Relaxed crystal structures

HfW4O12 (I4/mmm), relaxed in r2SCAN+U:
{"group": "I4/mmm", "cell": {"a": 7.699, "c": 7.268}, "sites": [["Hf", "2a", 0, 0, 0], ["W", "8f", 0.25, 0.25, 0.25], ["O", "8h", 0.302, 0.302, 0], ["O", "16n", 0, 0.2325, 0.1794]]}

Li7W5O16 (P1), relaxed in r2SCAN+U:
{"group": "P1", "cell": {"a": 5.969, "b": 6.031, "c": 8.609, "alpha": 89.22, "beta": 88.37, "gamma": 89.57}, "sites": [["Li", "1a", 0, 0.75, 0.125], ["Li", "1a", 0.0114, 0.2531, 0.871], ["Li", "1a", 0.486, 0.2601, 0.6255], ["Li", "1a", 0.5321, 0.7472, 0.3702], ["Li", "1a", -0.0103, 0.0111, 0.5076], ["Li", "1a", 0.271, 0.2459, 0.2729], ["Li", "1a", 0.7491, 0.7562, 0.737], ["W", "1a", -0.0061, 0.4973, 0.4916], ["W", "1a", 0.5001, -0.0056, 0.0011], ["W", "1a", 0.5017, 0.5029, -0.0011], ["W", "1a", 0.7772, 0.2383, 0.2551], ["W", "1a", 0.2376, 0.7606, 0.7275], ["O", "1a", -0.0052, 0.4908, 0.261], ["O", "1a", -0.0087, 0.0312, 0.2426], ["O", "1a", 0.0267, 0.5277, 0.7411], ["O", "1a", 0.0286, 0.974, 0.7528], ["O", "1a", 0.4794, 0.9687, 0.7662], ["O", "1a", 0.4804, 0.5329, 0.7678], ["O", "1a", 0.5228, 0.0196, 0.2292], ["O", "1a", 0.5296, 0.4725, 0.228], ["O", "1a", 0.2608, 0.7384, 0.9804], ["O", "1a", 0.7211, 0.7358, 0.993], ["O", "1a", 0.294, 0.2596, -0.0032], ["O", "1a", 0.737, 0.2533, 0.0116], ["O", "1a", 0.7561, 0.265, 0.4845], ["O", "1a", 0.2193, 0.2866, 0.5018], ["O", "1a", 0.2589, 0.7501, 0.5152], ["O", "1a", 0.8003, 0.7375, 0.5089]]}
